Relaxed structures from a DFT study of N on O's site in a stack of amorphous HfO2 between W(110) electrodes with 6.2 more O per nm²

They can include metastable forms and reference structures, such as a clean host or a free molecule. Learned potentials proposed many of the starting structures, and made any amorphous part.

A periodic cell (Hf52NO117W80), relaxed in r2SCAN:
250
Lattice="10.3903 0 0 -0.9665 10.9352 0 -1.0394 0.0606 28.8357" pbc="T T T"
W 0.125 2.03 0.049
W 7.884 2.562 0.036
W 5.173 3.377 0.003
W 7.695 5.373 0.019
W 7.147 10.82 0.023
W 2.538 4.053 0.06
W -0.104 4.805 0.331
W 0.868 8.527 2.143
W 3.271 10.582 2.135
W 1.584 0.316 2.183
W 9.331 0.989 2.236
W 6.653 1.674 2.23
W 4.005 2.36 2.168
W 6.445 4.398 2.225
W 3.78 5.089 2.225
W 8.822 6.506 2.238
W 6.192 7.142 2.173
W 3.542 7.853 2.17
W 8.6 9.19 2.174
W 5.949 9.873 2.151
W 1.366 3.017 2.252
W 9.076 3.707 2.29
W 1.128 5.812 2.271
W 5.438 0.67 4.417
W 4.974 6.149 4.434
W 7.392 8.191 4.442
W 4.717 8.885 4.408
W 2.061 9.558 4.438
W -0.591 10.233 4.446
W 2.782 1.339 4.454
W 0.13 2.024 4.501
W 7.865 2.711 4.479
W 5.199 3.405 4.456
W 2.548 4.083 4.458
W -0.12 4.76 4.478
W 7.618 5.448 4.47
W 2.319 6.832 4.454
W -0.357 7.503 4.461
W 7.143 10.914 4.455
W 3.531 7.854 6.649
W 5.938 9.859 6.641
W 9.335 0.98 6.743
W 6.66 1.688 6.655
W 3.978 2.377 6.67
W 1.335 3.053 6.746
W 6.419 4.403 6.699
W 3.778 5.088 6.689
W 1.062 5.782 6.669
W 6.179 7.147 6.672
W 0.844 8.556 6.653
W 8.582 9.176 6.713
W 3.262 10.569 6.688
W 1.58 0.305 6.771
W 9.077 3.748 6.772
W 8.831 6.454 6.768
W 2.243 6.853 8.622
W 5.493 0.685 8.715
W 7.114 10.899 8.847
W 7.929 2.671 8.897
W 5.305 3.297 8.938
W 2.557 4.142 8.868
W 4.979 6.114 8.854
W -0.255 7.394 8.913
W 7.353 8.117 8.946
W 4.787 8.757 8.913
W -0.523 10.11 8.915
W 3.025 1.438 9.046
W 0.322 2.06 9.036
W 2.099 9.637 8.971
W 7.537 5.423 9.051
W -0.042 4.669 9.222
O 3.278 5.833 10.132
O 5.368 10.373 10.175
O 7.917 9.643 10.259
O 0.648 0.57 10.393
O 3.594 3.167 10.355
O 8.29 4.057 10.408
O 5.753 4.807 10.415
O 8.291 1.314 10.501
O 7.879 6.866 10.524
O 3.357 8.703 10.516
O 3.117 0.139 10.804
O 0.336 3.224 10.767
O 0.069 6.291 10.764
Hf 1.721 7.597 11.417
Hf 6.798 2.842 11.567
O -0.038 8.65 11.738
Hf 4.053 4.893 11.863
Hf 3.853 10.412 11.853
Hf 6.967 10.602 11.919
O 6.212 0.988 12.097
Hf 0.508 10.59 12.059
Hf 9.027 7.201 12.185
O 9.849 0.197 12.549
O 5.408 9.23 12.494
Hf -0.07 2.41 12.568
O 2.551 6.209 12.593
O 2.298 9.201 12.749
O 1.756 1.54 12.913
O 8.282 2.559 12.888
O 5.485 3.645 12.861
O 7.87 8.833 12.888
O 2.981 3.861 13.25
O 5.108 6.125 13.182
O 0.039 6.504 13.51
O 4.186 0.36 13.714
O 7.779 6.411 13.658
O -0.015 4.026 13.771
Hf 6.134 7.826 13.768
O 0.266 9.896 14.133
O 7.715 0.135 14.217
Hf 1.66 5.214 14.191
Hf 3.216 2.087 14.294
O -0.393 1.448 14.601
Hf 8.7 10.187 14.557
Hf 5.448 4.748 14.731
Hf 2.201 9.766 14.784
Hf 8.074 2.171 14.926
O 7.342 4.086 14.92
Hf 9.123 5.539 14.947
O 4.515 8.683 14.967
O 7.13 8.843 15.289
O 4.693 2.969 15.511
O 1.954 3.245 15.549
O 3.479 5.482 15.488
O 2.33 0.743 15.65
O 5.826 6.598 15.799
O 2.155 7.952 15.781
O 0.613 5.596 15.906
O -1.092 7.556 15.888
Hf 5.553 10.258 15.874
O 6.721 1.356 16.211
Hf 0.579 1.86 16.415
O 9.22 2.972 16.423
O 3.503 10.468 16.399
O 8.756 10.827 16.483
Hf 3.905 7.303 16.594
O 8.242 5.543 16.856
Hf 7.466 7.496 16.92
Hf 2.819 4.26 17.247
Hf 0.604 7.377 17.164
O 0.662 9.483 17.291
Hf 5.486 2.419 17.471
O 6.246 9.273 17.475
Hf 2.909 0.097 17.664
O 4.909 4.456 17.686
O 2.549 6.246 17.715
O 0.842 3.447 17.808
O 3.515 2.127 17.917
Hf 9.233 4.235 18.081
O 7.314 3.277 18.21
N 1.071 0.963 18.311
O 8.781 8.157 18.406
Hf -1.102 10.251 18.419
O -0.032 5.841 18.481
O 4.112 8.395 18.52
O 5.856 0.628 18.633
O 6.557 6.809 18.724
O 8.458 0.101 19.083
O 1.259 7.824 19.147
O 2.526 4.273 19.308
Hf 6.163 4.877 19.345
Hf 5.786 9.775 19.423
O 2.362 10.645 19.545
Hf 7.709 1.914 19.745
Hf 1.413 2.544 19.696
O -0.806 2.732 19.77
O 5.613 2.805 19.79
O 8.151 5.185 19.783
Hf 1.334 5.8 19.971
Hf 8.219 7.222 20.143
Hf 2.793 8.545 20.065
Hf 4.686 1.101 20.398
O -0.769 9.691 20.365
O 6.725 8.58 20.823
O 3.066 2.192 20.925
O 4.24 9.861 20.868
O 6.844 0.645 21.005
O 2.875 6.643 21.012
O -0.326 6.78 21.025
O 0.84 4.124 21.187
O 5.785 5.232 21.226
O 0.804 1.39 21.553
O 7.73 2.979 21.633
O 1.809 9.196 21.799
Hf 0.088 10.215 21.989
Hf -0.618 3.021 22.134
O 7.76 6.893 22.422
O 4.818 1.117 22.484
Hf 6.978 4.889 22.822
O 4.129 8.092 22.818
Hf 2.437 2.253 22.907
Hf 6.132 8.153 22.893
Hf 3.458 10.03 22.867
Hf 6.872 1.381 22.951
O 9.129 4.78 23.044
Hf 3.337 6.161 22.99
Hf -0.552 6.727 23.003
O 8.902 1.324 23.187
O -0.878 8.908 23.194
O 2.608 0.2 23.25
O 5.717 10.154 23.335
O 3.029 4.184 23.432
O 1.429 6.716 23.496
O 5.427 6.142 23.582
O 6.279 3.222 23.707
O 0.61 2.612 23.808
O 3.65 10.152 24.901
O 3.033 2.064 24.966
O 6.23 8.184 24.982
O 0.809 0.134 25.068
O 6.772 1.186 25.118
Hf -0.744 1.424 25.061
O -0.829 7.016 25.066
O 7.262 5.296 25.167
O 3.353 6.351 25.197
O 1.106 8.97 25.186
O 7.834 10.453 25.222
Hf -0.965 9.17 25.287
Hf 1.847 10.969 25.379
O 8.713 3.152 25.493
Hf 2.823 4.02 25.591
O 0.961 4.949 25.553
Hf 5.784 10.142 25.619
Hf 1.444 7.014 25.7
Hf 6.531 3.16 25.76
O 4.829 4.336 25.753
Hf 5.485 6.338 25.784
Hf -1.165 5.079 26.165
O 0.084 6.641 27.283
O 2.832 0.187 27.391
O -0.038 1.024 27.394
O 2.483 3.014 27.444
O 7.296 4.112 27.411
O 4.784 7.64 27.351
O -0.628 9.124 27.384
O 4.604 10.422 27.413
O 5.266 2.315 27.47
O 2.139 8.258 27.451
O 7.026 9.675 27.469
O -0.275 3.805 27.651
W 4.464 0.639 28.749
W 1.734 1.332 28.734
W -1.235 7.504 28.741
W 6.491 8.028 28.727
W 3.758 8.823 28.71
W 1.102 9.533 28.735
W -1.635 10.337 28.728
W 4.129 6.077 28.822
W 1.475 6.75 28.823

A periodic cell (Hf52NO117W80), relaxed in r2SCAN:
250
Lattice="10.3903 0 0 -0.9665 10.9352 0 -1.0394 0.0606 28.8357" pbc="T T T"
W 7.866 2.569 0.027
W 5.148 3.382 0.005
W 7.67 5.378 0.012
W 2.489 6.694 -0.001
W 7.121 10.826 0.032
W 0.105 2.038 0.053
W 2.511 4.059 0.062
W -0.126 4.81 0.325
W 0.851 8.53 2.147
W 3.253 10.588 2.137
W 1.566 0.32 2.186
W 9.314 0.997 2.232
W 6.637 1.679 2.224
W 3.987 2.365 2.167
W 1.349 3.022 2.247
W 6.428 4.399 2.216
W 3.762 5.092 2.222
W 8.804 6.509 2.233
W 6.175 7.146 2.171
W 3.523 7.856 2.173
W 8.583 9.196 2.174
W 5.932 9.879 2.153
W 9.059 3.711 2.279
W 1.11 5.815 2.266
W 5.426 0.674 4.41
W 2.77 1.344 4.447
W 5.189 3.407 4.445
W 2.537 4.084 4.447
W 4.964 6.149 4.42
W 2.308 6.832 4.444
W 7.382 8.193 4.43
W 4.706 8.889 4.398
W 2.049 9.561 4.431
W -0.602 10.237 4.438
W 7.132 10.918 4.444
W 0.118 2.027 4.49
W 7.854 2.713 4.465
W -0.131 4.762 4.463
W 7.606 5.45 4.455
W -0.368 7.505 4.45
W 6.657 1.686 6.638
W 1.056 5.777 6.65
W 6.181 7.15 6.647
W 3.531 7.857 6.628
W 0.841 8.556 6.638
W 5.939 9.861 6.621
W 9.332 0.979 6.727
W 3.971 2.379 6.66
W 1.33 3.053 6.729
W 9.07 3.753 6.743
W 6.415 4.404 6.682
W 3.774 5.086 6.667
W 8.828 6.456 6.742
W 8.579 9.181 6.695
W 3.259 10.571 6.668
W 1.576 0.306 6.759
W 2.245 6.838 8.593
W 5.487 0.691 8.688
W 2.561 4.13 8.849
W 4.988 6.118 8.816
W 7.116 10.889 8.828
W 7.938 2.671 8.863
W 5.317 3.289 8.915
W -0.261 7.393 8.873
W 7.362 8.113 8.93
W 4.8 8.761 8.877
W 2.107 9.627 8.943
W -0.523 10.105 8.907
W 3.018 1.424 9.036
W 0.32 2.064 9
W 7.54 5.427 9.028
W -0.064 4.672 9.195
O 3.327 5.8 10.05
O 5.377 10.389 10.136
O 7.937 9.646 10.239
O 5.776 4.831 10.346
O 0.728 0.595 10.354
O 3.601 3.17 10.36
O 8.338 4.069 10.371
O 3.395 8.683 10.449
O 8.322 1.305 10.463
O 7.833 6.857 10.518
O 0.386 3.237 10.732
O 0.031 6.282 10.721
O 3.183 0.132 10.757
Hf 1.706 7.592 11.318
Hf 6.902 2.81 11.539
O -0.048 8.628 11.69
Hf 4.056 4.83 11.815
Hf 3.905 10.388 11.817
Hf 7.023 10.624 11.919
Hf 0.559 10.555 12.012
O 6.252 0.986 12.092
Hf 9.019 7.176 12.149
O 2.509 6.105 12.385
O 5.474 9.217 12.427
O -0.46 0.154 12.496
Hf 0.061 2.441 12.548
O 2.319 9.168 12.612
O 8.403 2.515 12.838
O 5.599 3.691 12.78
O 1.849 1.5 12.909
O 7.907 8.816 12.876
O 5.086 6.147 13.137
O 3.06 3.834 13.326
O 0 6.498 13.491
O 7.774 6.393 13.65
O 4.183 0.277 13.686
Hf 6.183 7.826 13.742
O 0.126 4.014 13.765
Hf 1.744 5.373 14.143
O 0.318 9.785 14.083
O 7.818 0.141 14.16
Hf 3.263 1.997 14.344
O -0.275 1.381 14.532
Hf 8.754 10.112 14.505
Hf 5.58 4.711 14.607
Hf 2.263 9.576 14.671
Hf 8.272 2.18 14.916
O 7.493 4.05 14.861
O 2.219 7.41 14.864
O 4.534 8.87 14.889
Hf 9.192 5.577 14.967
O 7.191 8.808 15.291
O 4.86 2.883 15.398
O 3.596 5.308 15.398
O 2.404 0.519 15.656
O 5.812 6.628 15.681
O 2.075 3.025 15.824
O 0.676 5.495 15.918
Hf 5.691 10.322 15.885
O -1.035 7.49 16.035
Hf 3.814 7.279 16.147
O 7.106 1.35 16.281
Hf 0.649 1.574 16.354
O 8.815 10.765 16.433
O 4.865 0.19 16.543
O 9.518 2.974 16.474
O 2.582 8.907 16.691
O 8.122 5.52 16.799
Hf 7.435 7.509 16.999
Hf 2.906 4.324 17.175
Hf 0.782 7.378 17.195
Hf 5.476 2.125 17.3
O 2.686 6.302 17.532
O 6.187 9.281 17.496
O 0.4 9.369 17.495
Hf 2.035 10.761 17.638
O 4.795 4.214 17.774
Hf 9.078 4.271 18.03
O 7.186 3.197 18.176
N 1.105 0.994 18.262
O 3.692 1.834 18.268
O -0.082 5.85 18.367
Hf -1.14 10.201 18.529
O 6.456 6.637 18.651
O 8.462 8.205 18.675
O 1.758 4.07 18.844
O 6.034 0.763 18.851
O 4.35 8.445 19.03
O 8.484 0.151 19.056
O 1.373 7.671 19.222
Hf 6.107 4.697 19.32
O -0.773 2.751 19.489
Hf 5.782 9.807 19.537
O 2.308 10.483 19.552
O 8.126 5.027 19.673
Hf 7.733 1.913 19.814
Hf 1.263 2.343 19.805
Hf 1.045 5.764 20.061
O 5.712 2.882 20.22
Hf 4.573 1.184 20.311
Hf 7.839 7.016 20.255
Hf 2.854 8.475 20.263
O -0.596 9.924 20.422
O 2.982 2.298 20.944
O 6.63 8.572 20.946
O 4.19 10.115 20.942
O 2.74 6.378 21.042
O -0.536 6.705 21.012
O 6.169 5.584 21.144
O 7.152 0.575 21.157
O 0.777 4.083 21.314
O 0.744 1.461 21.713
O 7.881 3.038 21.736
O 1.777 9.208 21.929
Hf 0.09 10.277 22.142
O 4.816 1.219 22.47
Hf -0.58 3.093 22.463
O 7.731 6.974 22.597
O 4.052 8.115 22.573
Hf 6.997 4.948 22.925
Hf 6.043 8.156 22.927
Hf 3.463 10.139 22.872
Hf 6.895 1.416 22.958
Hf 2.468 2.316 22.957
Hf 3.247 6.201 23.024
Hf -0.604 6.847 23.037
O 9.121 4.887 23.247
O -0.932 8.939 23.238
O 2.63 0.279 23.269
O 8.917 1.364 23.363
O 5.654 10.16 23.402
O 3.003 4.23 23.474
O 1.368 6.78 23.533
O 5.334 6.161 23.567
O 6.242 3.269 23.702
O 0.674 2.667 24.037
O 3.601 10.152 24.932
O 0.781 0.136 25.014
O 3.086 2.083 25.002
O 6.117 8.195 25.025
O 6.707 1.212 25.144
O -0.879 7.061 25.105
Hf -0.767 1.427 25.242
O 7.188 5.34 25.172
O 3.305 6.413 25.228
O 1.062 9 25.221
Hf -1.008 9.192 25.335
O 7.794 10.469 25.304
Hf 2.79 0.056 25.4
O 8.656 3.193 25.48
Hf 2.758 4.026 25.625
O 0.917 4.998 25.568
Hf 5.727 10.167 25.639
Hf 1.405 7.053 25.736
Hf 6.459 3.177 25.756
O 4.76 4.357 25.768
Hf 5.411 6.36 25.815
Hf -1.199 5.097 26.136
O 0.045 6.651 27.308
O 2.803 0.192 27.406
O -0.046 1.033 27.382
O 7.253 4.12 27.4
O 4.74 7.65 27.384
O -0.65 9.135 27.411
O 4.571 10.43 27.43
O 5.234 2.322 27.474
O 2.44 3.005 27.452
O 2.108 8.271 27.468
O 6.995 9.667 27.498
O -0.308 3.817 27.637
W 1.712 1.34 28.745
W 6.461 8.031 28.739
W 3.725 8.834 28.728
W -1.663 10.342 28.748
W 4.441 0.651 28.759
W 4.103 6.082 28.828
W -1.265 7.507 28.758
W 1.076 9.542 28.752

A periodic cell (Hf52NO117W80), relaxed in HSE06:
250
Lattice="10.3903 0 0 -0.9665 10.9352 0 -1.0394 0.0606 28.8357" pbc="T T T"
W 7.857 2.571 0.042
W 5.149 3.375 0.027
W 7.686 5.377 0.021
W 5.148 6.031 -0.001
W 2.496 6.709 0.001
W 7.124 10.822 0.035
W 0.118 2.039 0.076
W 2.519 4.063 0.082
W -0.111 4.822 0.361
W 3.256 10.591 2.143
W 1.571 0.324 2.198
W 9.317 1.001 2.24
W 6.64 1.683 2.241
W 3.991 2.368 2.18
W 6.431 4.406 2.229
W 3.76 5.098 2.236
W 8.805 6.519 2.241
W 6.178 7.146 2.178
W 3.526 7.861 2.176
W 0.854 8.535 2.153
W 8.584 9.2 2.189
W 5.936 9.88 2.156
W 1.352 3.024 2.263
W 9.06 3.716 2.295
W 1.113 5.822 2.286
W 5.422 0.683 4.418
W 4.959 6.162 4.432
W 7.379 8.202 4.439
W 4.701 8.899 4.408
W 2.047 9.57 4.449
W -0.605 10.243 4.448
W 2.768 1.348 4.462
W 0.115 2.033 4.503
W 7.85 2.719 4.477
W 5.182 3.417 4.46
W 2.535 4.093 4.461
W -0.136 4.772 4.475
W 7.601 5.456 4.464
W 2.305 6.844 4.464
W -0.371 7.515 4.464
W 7.128 10.925 4.46
W 3.511 7.865 6.647
W 5.918 9.876 6.624
W 9.32 0.985 6.731
W 6.64 1.702 6.654
W 3.964 2.388 6.676
W 1.32 3.061 6.746
W 6.406 4.419 6.687
W 3.763 5.096 6.688
W 1.044 5.793 6.667
W 6.161 7.163 6.658
W 0.822 8.564 6.662
W 8.569 9.184 6.709
W 3.251 10.577 6.696
W 1.562 0.311 6.776
W 9.062 3.755 6.757
W 8.824 6.464 6.762
W 2.217 6.86 8.601
W 5.489 0.703 8.711
W 2.564 4.161 8.847
W 4.971 6.138 8.83
W 7.101 10.921 8.837
W 7.927 2.695 8.873
W 5.298 3.325 8.945
W -0.302 7.385 8.93
W 7.339 8.152 8.893
W 4.778 8.794 8.9
W -0.529 10.123 8.916
W 3.027 1.459 9.044
W 0.302 2.065 9.041
W 7.521 5.431 9.018
W 2.096 9.651 8.983
W -0.056 4.65 9.225
O 3.267 5.858 10.115
O 7.937 9.66 10.21
O 5.392 10.387 10.155
O 3.604 3.194 10.338
O 0.67 0.583 10.383
O 8.311 4.088 10.367
O 5.778 4.886 10.357
O 8.073 6.929 10.376
O 8.316 1.318 10.462
O 3.387 8.72 10.499
O 3.132 0.141 10.784
O 0.324 3.21 10.756
O 0.128 6.253 10.753
Hf 1.769 7.584 11.391
Hf 6.842 2.801 11.545
Hf 4.079 4.895 11.826
O 0.013 8.606 11.772
Hf 3.879 10.417 11.829
Hf 6.998 10.575 11.903
Hf 0.531 10.566 12.026
O 6.266 0.966 12.103
Hf 9.082 7.171 12.173
O 9.876 0.176 12.534
O 5.439 9.23 12.478
Hf -0.035 2.387 12.564
O 2.575 6.187 12.58
O 2.338 9.199 12.722
O 5.541 3.666 12.793
O 1.789 1.52 12.898
O 8.322 2.541 12.872
O 7.896 8.808 12.855
O 5.138 6.127 13.155
O 3.055 3.854 13.255
O 0.059 6.471 13.513
O 7.817 6.398 13.633
O 4.209 0.355 13.695
O 0.033 4.002 13.765
Hf 6.17 7.817 13.752
O 0.299 9.885 14.113
O 7.754 0.116 14.212
Hf 1.699 5.189 14.181
Hf 3.234 2.072 14.293
Hf 8.734 10.183 14.547
O -0.37 1.434 14.588
Hf 5.471 4.733 14.686
Hf 2.235 9.757 14.754
Hf 8.094 2.157 14.913
O 7.368 4.071 14.887
Hf 9.155 5.522 14.941
O 4.551 8.673 14.944
O 7.174 8.826 15.279
O 4.743 2.948 15.471
O 3.517 5.474 15.475
O 2.35 0.717 15.644
O 1.991 3.228 15.55
O 5.858 6.581 15.769
O 2.193 7.958 15.775
O 0.656 5.574 15.894
O -1.058 7.517 15.921
Hf 5.58 10.24 15.855
O 6.743 1.333 16.197
Hf 0.597 1.84 16.409
O 9.236 2.95 16.409
O 3.524 10.45 16.383
O 8.793 10.819 16.472
Hf 3.945 7.295 16.572
O 8.258 5.513 16.841
Hf 7.489 7.469 16.919
Hf 0.661 7.345 17.163
Hf 2.813 4.264 17.257
O 0.667 9.449 17.324
Hf 5.491 2.394 17.449
O 6.223 9.225 17.451
Hf 2.917 0.072 17.653
O 4.9 4.417 17.689
O 2.595 6.258 17.679
O 0.846 3.416 17.797
O 3.529 2.104 17.897
Hf 9.238 4.213 18.07
O 7.317 3.245 18.201
N 1.088 0.945 18.304
Hf -1.091 10.232 18.424
O 0 5.807 18.468
O 8.731 8.155 18.452
O 5.867 0.617 18.635
O 4.123 8.401 18.562
O 6.548 6.763 18.7
O 8.447 0.064 19.069
O 1.272 7.779 19.163
O 2.484 4.282 19.306
Hf 6.17 4.831 19.332
Hf 5.761 9.742 19.407
O 2.377 10.629 19.533
Hf 7.707 1.876 19.734
Hf 1.402 2.53 19.696
O 8.16 5.156 19.746
O -0.806 2.708 19.764
O 5.619 2.785 19.785
Hf 1.293 5.792 20.019
Hf 2.786 8.54 20.088
Hf 8.159 7.179 20.15
Hf 4.681 1.088 20.394
O -0.736 9.74 20.372
O 6.68 8.542 20.823
O 3.052 2.177 20.929
O 4.231 9.859 20.882
O 6.839 0.631 21.007
O 2.844 6.633 21.048
O -0.371 6.769 21.038
O 0.831 4.102 21.209
O 5.845 5.246 21.209
O 0.793 1.399 21.574
O 7.727 2.953 21.627
O 1.805 9.223 21.809
Hf 0.081 10.231 22.013
Hf -0.639 3.014 22.14
O 4.815 1.114 22.479
O 7.739 6.907 22.455
Hf 6.964 4.894 22.843
O 4.096 8.1 22.841
Hf 6.861 1.378 22.945
Hf 2.405 2.275 22.918
Hf 6.097 8.148 22.909
Hf 3.447 10.045 22.883
O 9.1 4.787 23.034
Hf 3.3 6.177 23.03
Hf -0.586 6.742 23.023
O 8.889 1.318 23.196
O -0.882 8.916 23.22
O 2.595 0.219 23.27
O 5.694 10.151 23.353
O 2.994 4.197 23.458
O 1.397 6.731 23.529
O 5.403 6.146 23.583
O 6.278 3.218 23.707
O 0.577 2.615 23.818
O 3.627 10.188 24.916
O 2.989 2.084 24.98
O 6.176 8.187 25.002
O 0.78 0.147 25.09
O 6.776 1.192 25.119
Hf -0.779 1.43 25.062
O -0.849 7.024 25.087
O 7.241 5.295 25.184
O 3.33 6.349 25.222
O 1.088 8.986 25.221
O 7.816 10.448 25.241
Hf -0.974 9.179 25.316
Hf 2.786 0.053 25.394
O 8.698 3.162 25.51
Hf 2.803 4.034 25.626
O 0.937 4.962 25.585
Hf 5.766 10.151 25.63
O 4.814 4.33 25.75
Hf 1.419 7.019 25.725
Hf 6.519 3.162 25.762
Hf 5.466 6.332 25.813
Hf -1.191 5.088 26.207
O 0.065 6.673 27.303
O 2.817 0.192 27.416
O 7.249 4.1 27.421
O 4.767 7.64 27.387
O -0.634 9.14 27.423
O 4.586 10.417 27.435
O -0.031 1.016 27.453
O 5.229 2.305 27.505
O 2.464 3.017 27.476
O 2.126 8.271 27.481
O 7.018 9.683 27.498
O -0.304 3.813 27.68
W 1.727 1.349 28.749
W 6.469 8.037 28.738
W 3.744 8.829 28.723
W 1.098 9.551 28.748
W -1.659 10.347 28.75
W 4.447 0.645 28.754
W -1.244 7.517 28.762
